Relaxed surfaces of IrSi2 (Fm-3m)

Miller indices refer to the conventional cell with roughly a = 5.7 Å. A slab's termination, or an adsorbate's site, needn't be the most stable one. Unless it was free, the lattice is the bulk crystal's, which may come from another functional.

A (111) slab (3 Ir and 6 Si atoms), relaxed in r2SCAN:
9
Lattice="4.0142 0 0 -2.0071 3.4764 0 0 0 22.5139" pbc="T T F"
Si 2.007 1.159 7.249
Ir 0 0 7.938
Si 0 2.318 8.815
Si 0 0 10.347
Ir 0 2.318 11.257
Si 2.007 1.159 12.167
Si 0 2.318 13.699
Ir 2.007 1.159 14.576
Si 0 0 15.265

A (111) slab with CO added as an adsorbate (1 C, 9 Ir, 1 O and 18 Si atoms), relaxed in r2SCAN with the first 15 atoms held:
29
Lattice="0 6.9528 0 -6.0213 3.4764 0 0 0 22.5139" pbc="T T F"
Si -2.007 1.159 5.999
Si -4.014 4.635 5.999
Si 0 4.635 5.999
Ir 0 0 6.688
Ir -2.007 3.476 6.688
Ir -4.014 6.953 6.688
Si -4.014 2.318 7.565
Si 0 2.318 7.565
Si -2.007 5.794 7.565
Si 0 0 9.097
Si -2.007 3.476 9.097
Si -4.014 6.953 9.097
Ir -4.014 2.318 10.007
Ir 0 2.318 10.007
Ir -2.007 5.794 10.007
Si -2.007 1.158 10.844
Si -4.014 4.635 10.85
Si 0 4.635 10.844
Si -4.015 2.387 12.433
Si -5.962 5.758 12.433
Si -2.071 5.757 12.432
Ir -0.001 4.634 13.274
Ir -2.008 8.111 13.274
Ir -4.016 4.634 13.679
Si -1.91 3.419 13.927
Si -0.1 6.895 13.927
Si -4.016 7.065 13.928
C -4.021 4.632 15.555
O -4.025 4.631 16.703

A (111) slab (9 Ir and 18 Si atoms), relaxed in r2SCAN with the first 15 atoms held:
27
Lattice="0 6.9528 0 -6.0213 3.4764 0 0 0 22.5139" pbc="T T F"
Si -2.007 1.159 5.999
Si -4.014 4.635 5.999
Si 0 4.635 5.999
Ir 0 0 6.688
Ir -2.007 3.476 6.688
Ir -4.014 6.953 6.688
Si -4.014 2.318 7.565
Si 0 2.318 7.565
Si -2.007 5.794 7.565
Si 0 0 9.097
Si -2.007 3.476 9.097
Si -4.014 6.953 9.097
Ir -4.014 2.318 10.007
Ir 0 2.318 10.007
Ir -2.007 5.794 10.007
Si -2.007 1.159 10.879
Si -4.015 4.635 10.88
Si 0 4.635 10.879
Si -0.008 2.313 12.438
Si -2.015 5.789 12.438
Si -4.022 9.265 12.438
Ir -4.023 4.63 13.31
Ir -0.009 4.63 13.307
Ir -2.016 8.106 13.307
Si -2.015 3.471 13.968
Si -4.023 6.948 13.969
Si -0.008 6.948 13.969
